Relaxed point defects in CuKS4Ir2 (P-3m1)

Each is one defect in a periodic cell, named by the atoms that it adds and removes. Nearby atoms may have rearranged, and its site needn't be the most stable one. Unless it was free, the lattice is the bulk crystal's, which may come from another functional.

One S vacancy (Cu7Ir14K7S27, charge +2), loosely relaxed in r2SCAN:
55
Lattice="7.3015 6.3233 0 -1.8254 9.485 0 0 0 13.3423" pbc="T T T"
Cu 3.545 6.335 0.007
Cu -0.894 9.211 0.029
Cu 3.644 12.598 0.001
S 1.752 3.154 2.099
S 3.591 6.306 2.128
S -0.028 6.381 2.121
S 1.746 9.45 2.111
S 5.41 9.486 2.107
S 3.596 12.656 2.114
Ir -0.07 4.227 3.233
Ir -0.071 10.53 3.225
Ir 3.59 4.194 3.265
Ir 1.791 7.386 3.274
Ir 5.422 7.387 3.277
Ir 3.597 10.546 3.255
Ir 5.437 13.718 3.279
S -0.042 2.091 4.331
S 5.455 5.292 4.321
S 3.638 8.434 4.345
S 1.744 11.576 4.343
S 5.429 11.623 4.314
S 1.768 5.263 4.406
S -0.067 8.462 4.359
K 1.821 3.177 6.698
K -0.033 6.334 6.698
K 3.668 6.316 6.668
K 7.29 6.33 6.685
K 1.813 9.478 6.696
K 5.492 9.47 6.694
K 3.63 12.646 6.657
S 1.858 7.359 8.915
S 3.681 10.54 8.939
S 0.006 10.551 8.939
S 0.016 4.195 8.962
S 3.699 4.228 8.975
S 5.519 7.363 8.996
S 5.467 13.704 8.967
Ir 0.039 2.098 10.146
Ir 1.859 5.277 10.087
Ir 0.032 8.429 10.06
Ir 3.672 8.428 10.086
Ir 1.854 11.592 10.087
Ir 5.497 11.595 10.098
Ir 5.505 5.265 10.152
S 1.877 3.171 11.217
S 3.659 6.342 11.233
S 0.034 6.356 11.212
S 1.832 9.481 11.191
S 5.493 9.493 11.223
S 3.679 12.626 11.226
S -1.739 9.47 11.312
Cu 1.883 3.115 13.335
Cu 0.013 6.652 13.341
Cu 1.668 9.374 13.326
Cu 5.383 9.524 13.337

One S vacancy (Cu7Ir14K7S27, charge -2), loosely relaxed in r2SCAN:
55
Lattice="7.3015 6.3233 0 -1.8254 9.485 0 0 0 13.3423" pbc="T T T"
Cu 0.027 0.072 0.033
Cu 1.804 3.764 0.022
Cu 0.572 6.038 0.033
Cu 1.817 9.359 0.017
Cu 5.577 9.447 0.019
Cu 3.574 12.682 -0.001
S 1.781 3.161 2.147
S -0.005 6.306 2.139
S 3.589 6.305 2.088
S 3.626 12.655 2.129
S 7.287 6.385 2.181
S 1.789 9.464 2.153
S 5.513 9.453 2.169
Ir 3.636 10.531 3.249
Ir 0.007 4.155 3.278
Ir 3.632 4.232 3.263
Ir 1.802 7.361 3.284
Ir 5.518 7.411 3.297
Ir -0.072 10.61 3.281
Ir 5.471 13.696 3.261
S 1.816 5.252 4.434
S 5.469 5.3 4.424
S -0.024 8.432 4.44
S 3.655 8.429 4.411
S 1.81 11.601 4.409
S 5.469 11.583 4.411
K 5.542 9.436 6.536
K -0.006 0.068 6.585
K 1.788 3.129 6.593
K 1.826 9.496 6.632
K 3.668 12.65 6.639
K -0.002 6.315 6.662
K 3.631 6.324 6.659
S -0.022 4.194 8.897
S 3.662 4.194 8.894
S 1.823 7.403 8.912
S 5.467 7.367 8.918
S -0.002 10.541 8.929
S 3.661 10.524 8.909
S 5.496 13.708 8.931
Ir 1.827 5.267 10.012
Ir 0.007 2.11 10.081
Ir 5.475 5.262 10.075
Ir 0.016 8.429 10.098
Ir 3.651 8.423 10.084
Ir 1.837 11.593 10.084
Ir 5.485 11.596 10.085
S 0.007 0.007 11.235
S 1.829 3.204 11.224
S 0.047 6.296 11.236
S 3.627 6.298 11.214
S 1.843 9.484 11.225
S 5.492 9.482 11.219
S 3.658 12.65 11.21
Cu 3.083 5.967 13.335

One S vacancy (Cu7Ir14K7S27, charge +1, atomic moments summing to 0.7 μB), loosely relaxed in r2SCAN:
55
Lattice="7.3015 6.3233 0 -1.8254 9.485 0 0 0 13.3423" pbc="T T T"
Cu 3.553 6.339 0.011
Cu 0.013 6.641 -0.001
Cu -0.923 9.208 0.05
S 1.755 3.153 2.106
S 3.606 6.309 2.133
S -0.028 6.384 2.124
S 1.745 9.447 2.114
S 5.427 9.483 2.109
S 3.597 12.662 2.111
Ir -0.063 4.232 3.234
Ir -0.08 10.52 3.228
Ir 3.601 10.54 3.238
Ir 3.596 4.197 3.259
Ir 1.797 7.384 3.278
Ir 5.441 7.378 3.277
Ir 5.44 13.74 3.268
S -0.038 2.093 4.346
S 1.75 11.574 4.349
S 5.426 11.627 4.325
S 1.776 5.261 4.41
S 5.459 5.29 4.355
S 3.646 8.435 4.356
S -0.065 8.457 4.365
K 1.825 3.175 6.691
K -0.034 6.334 6.692
K 3.669 6.32 6.666
K 7.29 6.331 6.68
K 1.81 9.479 6.685
K 5.493 9.475 6.688
K 3.626 12.64 6.653
S 1.856 7.365 8.91
S 3.678 10.532 8.932
S 0.001 10.553 8.935
S 5.461 13.705 8.949
S 0.019 4.2 8.959
S 3.695 4.233 8.967
S 5.517 7.362 8.989
Ir 0.036 2.103 10.141
Ir 1.859 5.279 10.096
Ir 0.021 8.428 10.051
Ir 3.677 8.425 10.092
Ir 1.848 11.591 10.081
Ir 5.495 11.595 10.093
Ir 5.506 5.265 10.153
S 1.875 3.17 11.217
S 3.662 6.339 11.236
S 0.026 6.358 11.208
S 1.828 9.474 11.187
S 5.493 9.495 11.226
S 3.676 12.625 11.222
S -1.729 9.468 11.316
Cu 1.873 3.116 13.337
Cu 1.648 9.382 13.326
Cu 5.392 9.528 13.339
Cu 3.631 12.592 13.339

One S vacancy (Cu7Ir14K7S27, charge -1, atomic moments summing to 0.8 μB), loosely relaxed in r2SCAN:
55
Lattice="7.3015 6.3233 0 -1.8254 9.485 0 0 0 13.3423" pbc="T T T"
Cu 0.005 0.067 0.016
Cu 1.816 3.673 0.015
Cu 0.502 6.029 0.019
Cu 1.803 9.441 0.021
Cu 5.567 9.491 0.017
Cu 3.56 12.667 0.003
S 0.022 6.282 2.144
S 3.586 6.295 2.106
S 3.621 12.648 2.129
S 1.789 3.177 2.154
S 7.29 6.375 2.151
S 1.794 9.471 2.157
S 5.511 9.467 2.16
Ir -0.061 10.588 3.245
Ir 5.478 13.695 3.232
Ir 0.004 4.154 3.276
Ir 3.637 4.229 3.271
Ir 1.807 7.363 3.285
Ir 5.524 7.414 3.262
Ir 3.636 10.53 3.25
S 1.819 5.253 4.446
S 5.493 5.296 4.401
S -0.029 8.443 4.417
S 3.666 8.426 4.407
S 1.804 11.594 4.41
S 5.472 11.585 4.402
K 5.547 9.446 6.546
K -0.006 0.068 6.595
K 1.779 3.133 6.616
K 1.834 9.491 6.638
K 3.666 12.643 6.637
K -0.004 6.326 6.666
K 3.651 6.318 6.664
S -0.03 4.196 8.905
S 3.665 4.189 8.895
S 1.825 7.404 8.917
S 5.471 7.373 8.936
S -0.004 10.532 8.936
S 3.664 10.525 8.93
S 5.485 13.71 8.939
Ir 1.828 5.266 10.01
Ir 0.002 2.107 10.09
Ir 5.471 5.261 10.086
Ir 0.01 8.428 10.105
Ir 3.65 8.425 10.099
Ir 1.837 11.59 10.087
Ir 5.48 11.593 10.095
S 0.002 0.004 11.231
S 1.833 3.206 11.213
S 0.051 6.292 11.225
S 3.614 6.292 11.216
S 1.835 9.487 11.23
S 5.492 9.486 11.225
S 3.652 12.649 11.218
Cu 3.139 6.003 13.34

One Ir vacancy (Cu7Ir13K7S28, charge -3), loosely relaxed in r2SCAN:
55
Lattice="7.3015 6.3233 0 -1.8254 9.485 0 0 0 13.3423" pbc="T T T"
Cu 0.278 6.08 0.008
Cu 5.137 9.257 0.01
Cu 3.662 13.057 0.01
S 1.816 3.304 2.046
S 7.148 6.262 2.032
S 1.959 9.399 2.032
S 0.004 6.311 2.129
S 5.457 9.471 2.14
S 3.635 12.667 2.134
S 3.658 6.33 2.151
Ir 5.454 13.706 3.249
Ir 0.006 4.227 3.267
Ir 3.642 4.233 3.268
Ir 1.837 7.383 3.263
Ir 5.467 7.369 3.28
Ir 3.652 10.528 3.261
S 1.827 5.272 4.424
S 5.482 5.272 4.432
S 3.64 8.437 4.428
S 5.466 11.603 4.428
S -0.118 2.189 4.545
S 0.002 8.298 4.522
S 1.941 11.663 4.533
K -1.762 9.513 6.549
K 1.821 3.108 6.562
K 3.653 6.322 6.643
K 1.77 9.524 6.564
K 0.015 6.197 6.663
K 5.345 9.544 6.673
K 3.75 12.73 6.687
S -0.024 4.171 8.942
S 3.634 4.169 8.895
S 1.794 7.406 8.896
S 5.52 7.386 8.879
S 3.616 10.585 8.948
S 5.535 13.706 8.949
S 0.002 10.534 9.005
Ir 1.821 5.263 10.024
Ir 5.489 5.27 10.015
Ir 3.654 8.442 10.015
Ir -0.009 2.103 10.132
Ir 0.017 8.424 10.149
Ir 1.829 11.603 10.148
Ir 5.477 11.593 10.104
S 3.666 6.33 11.145
S 0.043 6.285 11.225
S 5.437 9.464 11.223
S 3.665 12.705 11.227
S 1.822 3.231 11.253
S 7.248 6.296 11.251
S 1.902 9.457 11.257
Cu 1.795 3.809 13.334
Cu 6.651 6.038 13.323
Cu 3.773 6.364 13.323
Cu 2.435 9.138 13.328

One Ir vacancy (Cu7Ir13K7S28, charge -2, atomic moments summing to 0.8 μB), loosely relaxed in r2SCAN:
55
Lattice="7.3015 6.3233 0 -1.8254 9.485 0 0 0 13.3423" pbc="T T T"
Cu 0.238 6.104 0.003
Cu 5.158 9.26 0.005
Cu 3.676 13.046 0.007
S 1.815 3.342 2.035
S 7.123 6.268 2.021
S 1.974 9.401 2.022
S 0.001 6.314 2.125
S 5.454 9.46 2.136
S 3.644 12.662 2.13
S 3.652 6.319 2.158
Ir 0.012 4.205 3.263
Ir 3.639 4.204 3.27
Ir 1.822 7.401 3.269
Ir 5.451 7.367 3.286
Ir 3.662 10.528 3.253
Ir 5.469 13.725 3.259
S 1.827 5.266 4.424
S 5.48 5.271 4.434
S 3.633 8.447 4.436
S 5.475 11.61 4.421
S -0.119 2.175 4.525
S 0.005 8.296 4.484
S 1.952 11.65 4.515
K 1.822 3.105 6.582
K -1.767 9.509 6.585
K 1.78 9.526 6.605
K 0.017 6.212 6.681
K 3.655 6.323 6.663
K 5.358 9.543 6.68
K 3.74 12.721 6.706
S -0.02 4.175 8.945
S 3.631 4.169 8.897
S 1.795 7.404 8.899
S 5.519 7.385 8.881
S 5.531 13.705 8.949
S 0.005 10.533 9.008
S 3.619 10.582 8.954
Ir 1.824 5.265 10.029
Ir 5.486 5.269 10.015
Ir 3.654 8.436 10.018
Ir -0.011 2.102 10.129
Ir 0.017 8.42 10.147
Ir 1.831 11.606 10.148
Ir 5.478 11.594 10.103
S 1.819 3.226 11.244
S 0.042 6.285 11.222
S 3.668 6.329 11.152
S 7.249 6.296 11.24
S 1.9 9.457 11.248
S 5.437 9.464 11.219
S 3.668 12.705 11.226
Cu 1.781 3.809 13.316
Cu 6.654 6.048 13.307
Cu 3.776 6.369 13.33
Cu 2.438 9.138 13.316

One interstitial S atom (Cu7Ir14K7S29, charge -2), relaxed in r2SCAN:
57
Lattice="7.3015 6.3233 0 -1.8254 9.485 0 0 0 13.3423" pbc="T T T"
Cu 0.082 0.108 0.001
Cu 1.437 3.393 0.005
Cu 0.14 5.696 0.028
Cu 3.527 6.194 -0.001
Cu 6.106 9.728 0.003
S 1.534 11.788 0.248
S 3.616 6.308 2.142
S -1.813 9.481 2.141
S 5.533 9.524 2.144
S 1.693 3.231 2.229
S 0.003 6.25 2.194
S 1.814 9.391 2.157
S 3.712 12.688 2.162
Ir 3.643 4.222 3.292
Ir 1.828 7.355 3.335
Ir 5.48 7.379 3.256
Ir -0.008 10.54 3.285
Ir 3.643 10.547 3.265
Ir 5.477 13.705 3.327
Ir -0.03 4.214 3.443
S 5.473 5.282 4.421
S 3.67 8.44 4.417
S 1.83 11.591 4.407
S -0.019 2.054 4.474
S 1.858 5.247 4.518
S 0.033 8.455 4.458
S 5.388 11.633 4.505
K -0.003 6.332 6.647
K 1.833 3.117 6.67
K 3.66 6.333 6.691
K -1.805 9.451 6.705
K 1.867 9.502 6.657
K 5.468 9.487 6.675
K 3.612 12.671 6.709
S 0.003 4.215 8.857
S 3.662 4.193 8.921
S 1.824 7.402 8.898
S 5.474 7.356 8.894
S 0.033 10.522 8.92
S 3.647 10.528 8.94
S 5.488 13.692 8.918
Ir 0.008 2.116 10.014
Ir 1.819 5.269 10.012
Ir 5.495 11.583 10.046
Ir 5.49 5.252 10.065
Ir 0.018 8.424 10.076
Ir 3.656 8.417 10.069
Ir 1.84 11.582 10.107
S 0.015 0.02 11.199
S 1.747 3.215 11.152
S 0.027 6.281 11.22
S 3.645 6.301 11.198
S 1.854 9.433 11.208
S 5.533 9.486 11.215
S 3.723 12.648 11.197
Cu 1.714 9.621 13.34
Cu 3.546 12.636 13.339

One interstitial S atom (Cu7Ir14K7S29, charge -1, atomic moments summing to 0.8 μB), loosely relaxed in r2SCAN:
57
Lattice="7.3015 6.3233 0 -1.8254 9.485 0 0 0 13.3423" pbc="T T T"
Cu 1.429 3.407 0.005
Cu -0.059 5.869 0.023
Cu 3.665 6.026 0.004
Cu 7.254 6.303 0.002
Cu 5.958 9.695 0.004
Cu 1.74 9.952 0.011
Cu 3.833 12.73 0.004
S 1.713 12.152 0.182
S 3.644 6.296 2.129
S 1.818 9.447 2.119
S -1.82 9.466 2.144
S 5.529 9.517 2.148
S 1.704 3.225 2.222
S -0.015 6.259 2.184
S 3.73 12.688 2.196
Ir 3.651 4.23 3.296
Ir 1.832 7.365 3.278
Ir 5.484 7.372 3.257
Ir 0.003 10.542 3.269
Ir 3.649 10.544 3.26
Ir 5.489 13.704 3.336
Ir -0.025 4.215 3.412
S 5.478 5.282 4.432
S 3.656 8.431 4.394
S 0.058 8.462 4.443
S 1.832 11.583 4.406
S -0.014 2.061 4.466
S 1.854 5.272 4.479
S 5.414 11.619 4.512
K 1.837 3.116 6.65
K 0.011 6.329 6.659
K 3.642 6.315 6.69
K -1.816 9.449 6.701
K 1.866 9.481 6.673
K 5.458 9.466 6.674
K 3.615 12.644 6.721
S 0.009 4.18 8.856
S 3.642 4.172 8.925
S 5.433 7.333 8.91
S 0.023 10.488 8.935
S 5.492 13.677 8.908
S 1.828 7.377 8.951
S 3.629 10.49 8.955
Ir -0.01 2.079 10.014
Ir 1.815 5.234 10.044
Ir 5.493 11.555 10.029
Ir 5.476 5.227 10.063
Ir 0.006 8.403 10.105
Ir 3.642 8.397 10.12
Ir 1.82 11.545 10.104
S 1.721 3.153 11.157
S 0 6.248 11.211
S 3.651 6.26 11.218
S 5.533 9.477 11.207
S 3.739 12.615 11.168
S 5.462 15.792 11.201
S 1.823 9.448 11.255

One interstitial K atom (Cu7Ir14K8S28, charge +1), loosely relaxed in r2SCAN:
57
Lattice="7.3015 6.3233 0 -1.8254 9.485 0 0 0 13.3423" pbc="T T T"
Cu 3.482 6.471 0.027
Cu 5.682 9.579 0.028
Cu 5.426 15.593 0.016
Cu 1.056 3.639 0.053
Cu -0.014 6.325 0.08
Cu 1.831 8.611 0.057
Cu 4.427 13.05 0.062
K 1.814 11.595 0.171
S 1.709 3.23 2.127
S 1.818 9.358 2.131
S 3.756 12.7 2.132
S 5.455 15.761 2.149
S -0.012 6.324 2.249
S 3.613 6.359 2.161
S 5.514 9.497 2.16
Ir 3.645 4.227 3.219
Ir -0.014 10.535 3.211
Ir 3.66 10.538 3.227
Ir 5.479 7.377 3.264
Ir -0.015 4.215 3.369
Ir 1.828 7.369 3.366
Ir 5.472 13.716 3.369
S 1.821 11.595 4.342
S 0.013 2.071 4.431
S 5.435 5.283 4.433
S 3.681 8.457 4.43
S 1.869 5.235 4.47
S 0.012 8.495 4.471
S 5.424 11.579 4.479
K 1.84 3.121 6.698
K 0.002 6.33 6.663
K 1.857 9.515 6.706
K 3.608 12.654 6.701
K 3.651 6.304 6.754
K -1.81 9.492 6.752
K 5.46 9.487 6.752
S 0.003 4.21 8.948
S 3.644 4.146 9.049
S 1.827 7.379 8.953
S 5.478 7.37 8.963
S 0.053 10.56 9.045
S 5.469 13.695 8.954
S 3.602 10.568 9.051
Ir 0.004 2.118 10.12
Ir 1.819 5.27 10.115
Ir 5.487 5.261 10.121
Ir 0.003 8.419 10.116
Ir 3.646 8.419 10.121
Ir 5.485 11.597 10.119
Ir 1.826 11.584 10.268
S 0.005 6.32 11.249
S 3.643 6.328 11.243
S -1.821 9.47 11.232
S 5.497 9.496 11.24
S 1.715 3.237 11.33
S 1.829 9.347 11.325
S 3.774 12.708 11.327

One interstitial Ir atom (Cu7Ir15K7S28, charge +3), relaxed in r2SCAN:
57
Lattice="7.3015 6.3233 0 -1.8254 9.485 0 0 0 13.3423" pbc="T T T"
Cu -0.001 6.388 0.005
Cu 3.639 12.684 0
Ir 1.831 11.593 1.409
S 0.007 6.328 2.135
S 3.657 6.298 2.117
S -1.81 9.484 2.117
S 5.461 9.483 2.11
S 1.743 3.203 2.166
S 1.821 9.372 2.164
S 3.743 12.698 2.175
Ir -0.048 4.235 3.24
Ir 3.661 4.178 3.22
Ir 5.484 7.373 3.232
Ir 3.633 10.549 3.22
Ir 0.027 10.554 3.216
Ir 1.846 7.315 3.26
Ir 5.532 13.729 3.256
S 0.001 2.088 4.396
S 1.84 5.246 4.423
S 5.467 5.286 4.4
S 0.021 8.445 4.426
S 3.688 8.432 4.399
S 5.459 11.579 4.423
S 1.832 11.585 4.458
K -0.002 6.326 6.737
K 3.647 6.329 6.736
K 7.288 6.319 6.741
K 5.487 9.477 6.745
K 3.647 12.662 6.749
K 1.804 3.155 6.753
K 1.846 9.475 6.756
S -0.011 4.223 8.964
S 3.637 4.223 8.959
S 1.821 7.379 8.961
S 5.464 7.378 8.963
S -0.01 10.536 8.958
S 3.651 10.543 8.965
S 5.464 13.698 8.954
Ir -0.007 2.105 10.101
Ir 1.827 5.278 10.106
Ir 5.46 5.276 10.1
Ir -0.012 8.436 10.096
Ir 3.65 8.441 10.105
Ir 1.818 11.597 10.079
Ir 5.468 11.593 10.113
S 1.806 3.174 11.208
S 0.001 6.335 11.221
S 3.648 6.334 11.221
S 1.814 9.485 11.205
S 5.48 9.493 11.22
S 3.652 12.663 11.209
S 5.473 15.804 11.214
Cu 1.837 3.135 13.338
Cu 3.624 6.292 13.341
Cu -1.769 9.426 13.337
Cu 1.766 9.483 13.339
Cu 5.481 9.502 13.338

One interstitial Ir atom (Cu7Ir15K7S28, charge +2, atomic moments summing to 0.9 μB), loosely relaxed in r2SCAN:
57
Lattice="7.3015 6.3233 0 -1.8254 9.485 0 0 0 13.3423" pbc="T T T"
Cu 3.609 6.299 0.002
Cu 0.019 6.376 0.006
Cu 5.49 9.518 -0.001
Cu 3.642 12.661 0.001
Ir 1.816 11.574 1.366
S 0.011 6.33 2.141
S 3.65 6.31 2.131
S -1.815 9.492 2.116
S 5.468 9.5 2.121
S 1.748 3.21 2.159
S 1.822 9.364 2.154
S 3.704 12.69 2.178
Ir 5.485 7.385 3.239
Ir 3.644 10.55 3.248
Ir 0.025 10.554 3.212
Ir 5.52 13.733 3.249
Ir -0.036 4.241 3.264
Ir 3.659 4.216 3.27
Ir 1.841 7.329 3.287
S 0.008 2.09 4.402
S 5.488 5.297 4.408
S 0.009 8.448 4.429
S 3.682 8.432 4.416
S 5.456 11.592 4.431
S 1.826 5.249 4.453
S 1.829 11.595 4.455
K 1.809 3.153 6.748
K -0.005 6.328 6.733
K 3.655 6.323 6.725
K 7.291 6.322 6.744
K 1.844 9.477 6.742
K 5.491 9.477 6.731
K 3.642 12.661 6.739
S 1.825 7.373 8.947
S -0.005 10.534 8.949
S 5.464 13.693 8.948
S -0.01 4.219 8.955
S 3.641 4.217 8.953
S 5.468 7.376 8.958
S 3.652 10.535 8.954
Ir 0 2.105 10.096
Ir 1.823 5.273 10.097
Ir 5.467 5.269 10.098
Ir -0.007 8.429 10.086
Ir 3.649 8.432 10.1
Ir 1.822 11.589 10.086
Ir 5.47 11.589 10.105
S 1.821 3.168 11.2
S 0.002 6.331 11.218
S 3.647 6.327 11.219
S -1.821 9.479 11.212
S 1.819 9.475 11.198
S 5.483 9.487 11.22
S 3.657 12.655 11.207
Cu 1.792 3.183 13.335
Cu -1.77 9.45 13.337
Cu 1.768 9.412 13.332

S in place of one K atom (Cu7Ir14K6S29, charge -1), relaxed in r2SCAN:
56
Lattice="7.3015 6.3233 0 -1.8254 9.485 0 0 0 13.3423" pbc="T T T"
Cu 3.532 6.025 0.016
Cu 1.847 9.635 -0.001
Cu 5.461 9.56 0
Cu 3.362 12.651 0.011
S 1.987 3.282 2.142
S 3.732 6.328 2.125
S 0.137 6.379 2.083
S -1.69 9.585 2.062
S 1.941 9.56 2.116
S 5.557 9.601 2.101
S 3.677 12.716 2.132
Ir 0.106 4.295 3.215
Ir 1.924 7.443 3.223
Ir 5.593 7.464 3.166
Ir 0.117 10.622 3.212
Ir 5.593 13.78 3.156
Ir 3.744 10.615 3.253
Ir 3.759 4.299 3.365
S 0.097 2.181 4.323
S 5.728 5.425 4.28
S 0.091 8.502 4.313
S 3.753 8.486 4.382
S 5.579 11.672 4.368
S 1.874 5.361 4.452
S 1.913 11.635 4.453
S 6.362 5.764 6.181
K 1.742 3.104 6.687
K -0.213 6.603 6.684
K 5.621 9.168 6.666
K 1.683 9.486 6.682
K 3.54 6.356 6.781
K 3.674 12.493 6.783
S -0.102 4.19 8.939
S 3.587 4.172 8.922
S -0.125 10.476 8.933
S 5.393 7.327 9.026
S 1.739 7.364 8.969
S 3.602 10.441 8.957
S 5.385 13.663 9.017
Ir -0.082 2.066 10.123
Ir 1.75 5.227 10.068
Ir 5.387 5.218 10.136
Ir -0.088 8.39 10.127
Ir 1.739 11.538 10.052
Ir 5.394 11.549 10.135
Ir 3.577 8.381 10.155
S 1.797 3.143 11.213
S 3.546 6.245 11.239
S -0.051 6.271 11.219
S 7.226 6.288 11.226
S 5.41 9.441 11.244
S 1.738 9.479 11.229
S 3.537 12.584 11.229
Cu 2.134 3.35 13.338
Cu 0.164 6.273 13.32
Cu -1.757 9.522 13.315

S in place of one K atom (Cu7Ir14K6S29, charge -2, atomic moments summing to 0.7 μB), loosely relaxed in r2SCAN:
56
Lattice="7.3015 6.3233 0 -1.8254 9.485 0 0 0 13.3423" pbc="T T T"
Cu 3.701 12.649 0.003
S 1.799 3.159 2.103
S 0 6.333 2.106
S 3.653 6.31 2.105
S 7.295 6.322 2.109
S 1.831 9.485 2.112
S 5.461 9.496 2.114
S 3.644 12.632 2.117
Ir -0.005 4.213 3.214
Ir 3.651 4.217 3.209
Ir 1.821 7.38 3.211
Ir 5.474 7.382 3.216
Ir -0.001 10.539 3.214
Ir 3.647 10.538 3.245
Ir 5.474 13.701 3.219
S 0.001 2.114 4.329
S 5.472 5.269 4.327
S 0.008 8.432 4.328
S 1.828 5.271 4.407
S 3.64 8.431 4.399
S 1.829 11.608 4.398
S 5.483 11.585 4.398
K 1.688 2.948 6.667
K 3.905 6.307 6.667
K -0.114 6.553 6.663
K 5.593 9.253 6.668
S -1.823 9.483 6.665
K 1.574 9.499 6.664
K 3.791 12.857 6.664
S -0.005 4.221 8.935
S 3.651 4.199 8.933
S 1.839 7.375 8.932
S 3.65 10.535 8.924
S 5.472 7.373 9.004
S 0.008 10.535 9.004
S 5.478 13.693 9.002
Ir 0.007 2.104 10.113
Ir 1.833 5.268 10.087
Ir 5.481 5.266 10.119
Ir 0.005 8.423 10.117
Ir 3.658 8.425 10.12
Ir 1.828 11.591 10.123
Ir 5.481 11.594 10.117
S 1.836 3.174 11.218
S 0.017 6.308 11.218
S 3.648 6.321 11.221
S -1.816 9.484 11.226
S 1.826 9.497 11.227
S 5.479 9.472 11.226
S 3.679 12.647 11.231
Cu 1.783 3.159 13.333
Cu 0.003 6.332 13.335
Cu 3.664 6.305 13.335
Cu -1.824 9.484 13.339
Cu 1.816 9.5 13.34
Cu 5.475 9.471 13.34

S in place of one Cu atom (Cu6Ir14K7S29, charge +1), loosely relaxed in r2SCAN:
56
Lattice="7.3015 6.3233 0 -1.8254 9.485 0 0 0 13.3423" pbc="T T T"
Cu 3.576 6.326 0.001
Cu 1.138 9.532 0.005
Cu 3.709 12.569 0.002
S 1.811 3.145 2.103
S 0.018 6.323 2.123
S 3.637 6.321 2.107
S 1.812 9.494 2.109
S 5.475 9.515 2.117
S 3.643 12.636 2.112
S -1.812 9.495 2.249
Ir 3.645 4.217 3.229
Ir 5.477 7.394 3.198
Ir 3.647 10.546 3.249
Ir 5.484 13.701 3.213
Ir 0 4.222 3.251
Ir 1.835 7.38 3.251
Ir 0 10.547 3.272
S -0.021 2.138 4.415
S 1.835 5.268 4.386
S 5.469 5.275 4.378
S 0.014 8.412 4.415
S 3.668 8.433 4.394
S 1.828 11.609 4.398
S 5.477 11.61 4.397
K 0.003 0.014 6.672
K 1.838 3.175 6.666
K 0.005 6.321 6.683
K 3.649 6.312 6.653
K 1.841 9.486 6.652
K 5.464 9.495 6.704
K 3.647 12.643 6.673
S 0.012 4.216 8.93
S 1.84 7.379 8.935
S 0.028 10.549 8.922
S 5.454 13.694 8.939
S 3.672 4.222 8.977
S 5.447 7.364 8.953
S 3.64 10.533 8.96
Ir 0.012 2.109 10.082
Ir 1.831 5.281 10.096
Ir 0.012 8.43 10.088
Ir 3.644 8.435 10.116
Ir 1.825 11.592 10.106
Ir 5.479 11.587 10.082
Ir 5.474 5.263 10.156
S -1.78 9.508 11.098
S 1.818 3.164 11.241
S 0 6.324 11.212
S 3.636 6.335 11.24
S 1.812 9.486 11.247
S 5.49 9.491 11.216
S 3.672 12.622 11.233
Cu 1.492 2.549 13.337
Cu 0.015 6.354 13.34
Cu 5.54 9.557 13.339
S -1.071 9.908 13.34

S in place of one Ir atom (Cu7Ir13K7S29, charge +1), loosely relaxed in r2SCAN:
56
Lattice="7.3015 6.3233 0 -1.8254 9.485 0 0 0 13.3423" pbc="T T T"
Cu 0.098 6.197 0.029
Cu 3.859 6.452 0.005
Cu 5.219 9.325 0.017
Cu 3.712 12.904 0.017
S 1.812 3.401 2.046
S 7.069 6.229 2.017
S 2.046 9.375 2.003
S 3.657 12.671 2.149
S -0.004 6.324 2.158
S 3.671 6.356 2.184
S 5.463 9.489 2.162
S 0.012 10.564 3.125
Ir 0.01 4.226 3.285
Ir 3.643 4.24 3.267
Ir 1.842 7.403 3.272
Ir 5.48 7.39 3.309
Ir 3.649 10.538 3.269
Ir 5.466 13.717 3.274
S 1.768 11.583 4.345
S 0.053 2.099 4.371
S 0.007 8.496 4.367
S 1.822 5.288 4.458
S 5.481 5.267 4.463
S 3.644 8.459 4.466
S 5.467 11.609 4.464
K 0.001 6.328 6.696
K -1.804 9.463 6.743
K 5.486 9.486 6.705
K 3.639 12.656 6.725
K 1.808 3.154 6.754
K 3.649 6.326 6.753
K 1.828 9.503 6.759
S 3.634 4.187 8.943
S 1.792 7.377 8.947
S 5.503 7.384 8.917
S -0.018 4.208 8.976
S 0.001 10.525 9.001
S 3.653 10.567 8.954
S 5.505 13.682 8.964
Ir 5.488 5.266 10.045
Ir 3.651 8.435 10.04
Ir -0.007 2.099 10.125
Ir 1.821 5.26 10.087
Ir 0.003 8.417 10.146
Ir 1.832 11.592 10.133
Ir 5.475 11.595 10.13
S 1.824 3.184 11.226
S 0.023 6.3 11.248
S 3.682 6.341 11.186
S 7.256 6.304 11.231
S 1.881 9.463 11.222
S 5.444 9.461 11.225
S 3.659 12.685 11.232
Cu 1.754 3.568 13.302
Cu 6.673 6.064 13.283
Cu 2.401 9.212 13.275

S in place of one Ir atom (Cu7Ir13K7S29, charge +3), loosely relaxed in r2SCAN:
56
Lattice="7.3015 6.3233 0 -1.8254 9.485 0 0 0 13.3423" pbc="T T T"
Cu -0.045 6.289 0
Cu 3.747 6.286 0.011
Cu 5.444 9.503 0
Cu 3.685 12.738 0.006
S 1.835 3.316 2.077
S -0.007 6.325 2.126
S 7.17 6.258 2.079
S 1.941 9.427 2.074
S 5.475 9.494 2.129
S 3.658 12.664 2.135
S 3.662 6.338 2.154
Ir 3.636 10.542 3.247
S 0.019 10.56 3.174
Ir 0.014 4.208 3.253
Ir 3.644 4.221 3.257
Ir 1.818 7.408 3.255
Ir 5.494 7.388 3.27
Ir 5.493 13.726 3.267
S 0.005 2.125 4.385
S 1.824 5.297 4.419
S 5.478 5.267 4.432
S 0.009 8.432 4.384
S 3.66 8.444 4.419
S 1.808 11.594 4.361
S 5.477 11.596 4.398
K 0.001 6.311 6.739
K 3.656 6.33 6.741
K 5.477 9.492 6.744
K 3.649 12.639 6.742
K 1.82 3.182 6.76
K 7.285 6.319 6.755
K 1.835 9.481 6.763
S -0.005 4.218 8.987
S 3.647 4.211 8.958
S 1.82 7.372 8.968
S 5.475 7.387 8.966
S -0.005 10.536 8.967
S 3.651 10.533 8.961
S 5.476 13.689 8.952
Ir 0.007 2.111 10.112
Ir 1.832 5.266 10.102
Ir 5.475 5.265 10.086
Ir -0.008 8.421 10.097
Ir 3.647 8.433 10.1
Ir 1.829 11.598 10.09
Ir 5.465 11.594 10.103
S 1.839 3.158 11.217
S -0.004 6.319 11.219
S 3.662 6.326 11.22
S 7.294 6.324 11.21
S 1.823 9.489 11.204
S 5.474 9.489 11.221
S 3.649 12.667 11.222
Cu 1.873 3.21 13.33
Cu 7.153 6.246 13.324
Cu 1.871 9.469 13.32
